Relaxed structures: Pd3Ag

In Pd3Ag, one Pd atom in 27 (next to 4 Ag and 8 Pd) was replaced by Zn or Cd. All runs used one cell of 36 atoms, in which the atoms and the lattice relaxed.

Pd3Ag (Cmmm), relaxed in r2SCAN+D3(BJ):
{"group": "Cmmm", "cell": {"a": 5.514, "b": 7.976, "c": 2.752}, "sites": [["Ag", "2b", 0, 0.5, 0], ["Pd", "2a", 0, 0, 0], ["Pd", "4f", 0.25, 0.25, 0.5]]}

Pd3Ag (Cmmm), relaxed in HSEsol:
{"group": "Cmmm", "cell": {"a": 5.455, "b": 8.016, "c": 2.734}, "sites": [["Ag", "2b", 0, 0.5, 0], ["Pd", "2a", 0, 0, 0], ["Pd", "4f", 0.25, 0.25, 0.5]]}

Pd3Ag (Cmmm), relaxed in HSE06:
{"group": "Cmmm", "cell": {"a": 5.515, "b": 8.132, "c": 2.769}, "sites": [["Ag", "2b", 0, 0.5, 0], ["Pd", "2a", 0, 0, 0], ["Pd", "4f", 0.25, 0.25, 0.5]]}

Zn substituting for Pd (next to 4 Ag and 8 Pd) in Pd3Ag (Cmmm), 1 in 27, relaxed in r2SCAN:
{"group": "P2/m", "cell": {"a": 8.016, "b": 8.302, "c": 9.234, "beta": 115.7}, "sites": [["Ag", "1g", 0.5, 0, 0.5], ["Ag", "2l", 0.5, 0.3338, 0.5], ["Ag", "2m", 0.1685, 0, 0.8338], ["Ag", "4o", 0.1671, 0.3339, 0.8335], ["Pd", "1b", 0, 0.5, 0], ["Pd", "1c", 0, 0, 0.5], ["Pd", "2i", 0, 0.1662, 0], ["Pd", "2j", 0.5, 0.1717, 0], ["Pd", "2k", 0, 0.3336, 0.5], ["Pd", "2m", 0.3356, 0, 0.1664], ["Pd", "2n", 0.1669, 0.5, 0.3322], ["Pd", "2n", 0.3346, 0.5, 0.6704], ["Pd", "4o", 0.1664, 0.1667, 0.3319], ["Pd", "4o", 0.3325, 0.167, 0.6656], ["Pd", "4o", 0.3354, 0.3347, 0.1648], ["Zn", "1e", 0.5, 0.5, 0]]}

Zn substituting for Pd (next to 4 Ag and 8 Pd) in Pd3Ag (Cmmm), 1 in 27, relaxed in PBEsol:
{"group": "P2/m", "cell": {"a": 7.933, "b": 8.23, "c": 9.154, "beta": 115.65}, "sites": [["Ag", "1h", 0.5, 0.5, 0.5], ["Ag", "2l", 0.5, 0.1663, 0.5], ["Ag", "2n", 0.1656, 0.5, 0.8338], ["Ag", "4o", 0.1661, 0.166, 0.8338], ["Pd", "1d", 0.5, 0, 0], ["Pd", "1f", 0, 0.5, 0.5], ["Pd", "2i", 0, 0.3294, 0], ["Pd", "2j", 0.5, 0.3337, 0], ["Pd", "2k", 0, 0.1665, 0.5], ["Pd", "2m", 0.165, 0, 0.3306], ["Pd", "2m", 0.3343, 0, 0.6677], ["Pd", "2n", 0.3317, 0.5, 0.1665], ["Pd", "4o", 0.1669, 0.3331, 0.334], ["Pd", "4o", 0.3306, 0.1656, 0.1654], ["Pd", "4o", 0.3339, 0.3333, 0.6676], ["Zn", "1a", 0, 0, 0]]}

Zn substituting for Pd (next to 4 Ag and 8 Pd) in Pd3Ag (Cmmm), 1 in 27, relaxed in r2SCAN+D3(BJ):
{"group": "P2/m", "cell": {"a": 7.96, "b": 8.251, "c": 9.176, "beta": 115.69}, "sites": [["Ag", "1g", 0.5, 0, 0.5], ["Ag", "2l", 0.5, 0.3338, 0.5], ["Ag", "2m", 0.1684, 0, 0.8338], ["Ag", "4o", 0.1674, 0.334, 0.8336], ["Pd", "1b", 0, 0.5, 0], ["Pd", "1c", 0, 0, 0.5], ["Pd", "2i", 0, 0.1663, 0], ["Pd", "2j", 0.5, 0.1714, 0], ["Pd", "2k", 0, 0.3336, 0.5], ["Pd", "2m", 0.3354, 0, 0.1664], ["Pd", "2n", 0.1669, 0.5, 0.3323], ["Pd", "2n", 0.3346, 0.5, 0.6703], ["Pd", "4o", 0.1663, 0.1667, 0.332], ["Pd", "4o", 0.3326, 0.167, 0.6657], ["Pd", "4o", 0.3353, 0.3347, 0.1649], ["Zn", "1e", 0.5, 0.5, 0]]}

Zn substituting for Pd (next to 4 Ag and 8 Pd) in Pd3Ag (Cmmm), 1 in 27, relaxed in HSEsol:
{"group": "P2/m", "cell": {"a": 7.969, "b": 8.203, "c": 9.127, "beta": 115.85}, "sites": [["Ag", "1g", 0.5, 0, 0.5], ["Ag", "2l", 0.5, 0.3338, 0.5], ["Ag", "2m", 0.1687, 0, 0.8336], ["Ag", "4o", 0.1668, 0.3338, 0.8331], ["Pd", "1b", 0, 0.5, 0], ["Pd", "1c", 0, 0, 0.5], ["Pd", "2i", 0, 0.1661, 0], ["Pd", "2j", 0.5, 0.1713, 0], ["Pd", "2k", 0, 0.3337, 0.5], ["Pd", "2m", 0.3365, 0, 0.1664], ["Pd", "2n", 0.1671, 0.5, 0.3317], ["Pd", "2n", 0.3342, 0.5, 0.6699], ["Pd", "4o", 0.1664, 0.1665, 0.3311], ["Pd", "4o", 0.3316, 0.1668, 0.6645], ["Pd", "4o", 0.336, 0.3346, 0.1647], ["Zn", "1e", 0.5, 0.5, 0]]}

Zn substituting for Pd (next to 4 Ag and 8 Pd) in Pd3Ag (Cmmm), 1 in 27, relaxed in HSE06:
{"group": "P2/m", "cell": {"a": 8.08, "b": 8.305, "c": 9.236, "beta": 115.86}, "sites": [["Ag", "1g", 0.5, 0, 0.5], ["Ag", "2l", 0.5, 0.3338, 0.5], ["Ag", "2m", 0.1689, 0, 0.8336], ["Ag", "4o", 0.1663, 0.3336, 0.8329], ["Pd", "1b", 0, 0.5, 0], ["Pd", "1c", 0, 0, 0.5], ["Pd", "2i", 0, 0.1659, 0], ["Pd", "2j", 0.5, 0.1718, 0], ["Pd", "2k", 0, 0.3337, 0.5], ["Pd", "2m", 0.3369, 0, 0.1663], ["Pd", "2n", 0.1673, 0.5, 0.3317], ["Pd", "2n", 0.3343, 0.5, 0.6703], ["Pd", "4o", 0.1665, 0.1664, 0.3308], ["Pd", "4o", 0.3313, 0.1668, 0.6642], ["Pd", "4o", 0.3363, 0.3348, 0.1645], ["Zn", "1e", 0.5, 0.5, 0]]}

Cd substituting for Pd (next to 4 Ag and 8 Pd) in Pd3Ag (Cmmm), 1 in 27, relaxed in r2SCAN:
{"group": "P2/m", "cell": {"a": 8.033, "b": 8.335, "c": 9.264, "beta": 115.68}, "sites": [["Ag", "1h", 0.5, 0.5, 0.5], ["Ag", "2l", 0.5, 0.1667, 0.5], ["Ag", "2n", 0.1662, 0.5, 0.8332], ["Ag", "4o", 0.1683, 0.168, 0.8318], ["Cd", "1a", 0, 0, 0], ["Pd", "1d", 0.5, 0, 0], ["Pd", "1f", 0, 0.5, 0.5], ["Pd", "2i", 0, 0.3338, 0], ["Pd", "2j", 0.5, 0.3344, 0], ["Pd", "2k", 0, 0.167, 0.5], ["Pd", "2m", 0.167, 0, 0.3357], ["Pd", "2m", 0.3347, 0, 0.668], ["Pd", "2n", 0.3326, 0.5, 0.1669], ["Pd", "4o", 0.1667, 0.3331, 0.3335], ["Pd", "4o", 0.3332, 0.3341, 0.6662], ["Pd", "4o", 0.3347, 0.1678, 0.1672]]}

Cd substituting for Pd (next to 4 Ag and 8 Pd) in Pd3Ag (Cmmm), 1 in 27, relaxed in PBEsol:
{"group": "P2/m", "cell": {"a": 7.952, "b": 8.26, "c": 9.179, "beta": 115.61}, "sites": [["Ag", "1h", 0.5, 0.5, 0.5], ["Ag", "2l", 0.5, 0.1667, 0.5], ["Ag", "2n", 0.1664, 0.5, 0.8332], ["Ag", "4o", 0.168, 0.1678, 0.8321], ["Cd", "1a", 0, 0, 0], ["Pd", "1d", 0.5, 0, 0], ["Pd", "1f", 0, 0.5, 0.5], ["Pd", "2i", 0, 0.3343, 0], ["Pd", "2j", 0.5, 0.3343, 0], ["Pd", "2k", 0, 0.167, 0.5], ["Pd", "2m", 0.1675, 0, 0.3362], ["Pd", "2m", 0.3343, 0, 0.6679], ["Pd", "2n", 0.3332, 0.5, 0.1669], ["Pd", "4o", 0.1667, 0.3331, 0.3332], ["Pd", "4o", 0.3328, 0.334, 0.6659], ["Pd", "4o", 0.3355, 0.168, 0.1676]]}

Cd substituting for Pd (next to 4 Ag and 8 Pd) in Pd3Ag (Cmmm), 1 in 27, relaxed in r2SCAN+D3(BJ):
{"group": "P2/m", "cell": {"a": 7.978, "b": 8.282, "c": 9.205, "beta": 115.67}, "sites": [["Ag", "1h", 0.5, 0.5, 0.5], ["Ag", "2l", 0.5, 0.1667, 0.5], ["Ag", "2n", 0.1663, 0.5, 0.8332], ["Ag", "4o", 0.1681, 0.1679, 0.832], ["Cd", "1a", 0, 0, 0], ["Pd", "1d", 0.5, 0, 0], ["Pd", "1f", 0, 0.5, 0.5], ["Pd", "2i", 0, 0.3338, 0], ["Pd", "2j", 0.5, 0.3344, 0], ["Pd", "2k", 0, 0.167, 0.5], ["Pd", "2m", 0.1671, 0, 0.3356], ["Pd", "2m", 0.3345, 0, 0.6679], ["Pd", "2n", 0.3328, 0.5, 0.1669], ["Pd", "4o", 0.1667, 0.3331, 0.3334], ["Pd", "4o", 0.3331, 0.334, 0.6662], ["Pd", "4o", 0.3347, 0.1678, 0.1672]]}

Cd substituting for Pd (next to 4 Ag and 8 Pd) in Pd3Ag (Cmmm), 1 in 27, relaxed in HSEsol:
{"group": "P2/m", "cell": {"a": 7.99, "b": 8.233, "c": 9.154, "beta": 115.87}, "sites": [["Ag", "1h", 0.5, 0.5, 0.5], ["Ag", "2l", 0.5, 0.1666, 0.5], ["Ag", "2n", 0.1659, 0.5, 0.8331], ["Ag", "4o", 0.1681, 0.1679, 0.8317], ["Cd", "1a", 0, 0, 0], ["Pd", "1d", 0.5, 0, 0], ["Pd", "1f", 0, 0.5, 0.5], ["Pd", "2i", 0, 0.3338, 0], ["Pd", "2j", 0.5, 0.3345, 0], ["Pd", "2k", 0, 0.1669, 0.5], ["Pd", "2m", 0.167, 0, 0.336], ["Pd", "2m", 0.3354, 0, 0.6687], ["Pd", "2n", 0.3318, 0.5, 0.1668], ["Pd", "4o", 0.1668, 0.3333, 0.3346], ["Pd", "4o", 0.3335, 0.1677, 0.1669], ["Pd", "4o", 0.334, 0.3341, 0.667]]}

Cd substituting for Pd (next to 4 Ag and 8 Pd) in Pd3Ag (Cmmm), 1 in 27, relaxed in HSE06:
{"group": "P2/m", "cell": {"a": 8.102, "b": 8.336, "c": 9.265, "beta": 115.9}, "sites": [["Ag", "1g", 0.5, 0, 0.5], ["Ag", "2l", 0.5, 0.3334, 0.5], ["Ag", "2m", 0.1673, 0, 0.8331], ["Ag", "4o", 0.1632, 0.332, 0.8315], ["Cd", "1e", 0.5, 0.5, 0], ["Pd", "1b", 0, 0.5, 0], ["Pd", "1c", 0, 0, 0.5], ["Pd", "2i", 0, 0.1654, 0], ["Pd", "2j", 0.5, 0.1663, 0], ["Pd", "2k", 0, 0.3332, 0.5], ["Pd", "2m", 0.3353, 0, 0.1667], ["Pd", "2n", 0.1669, 0.5, 0.3313], ["Pd", "2n", 0.3308, 0.5, 0.6641], ["Pd", "4o", 0.1671, 0.1658, 0.3328], ["Pd", "4o", 0.332, 0.1667, 0.6652], ["Pd", "4o", 0.3336, 0.3324, 0.1667]]}
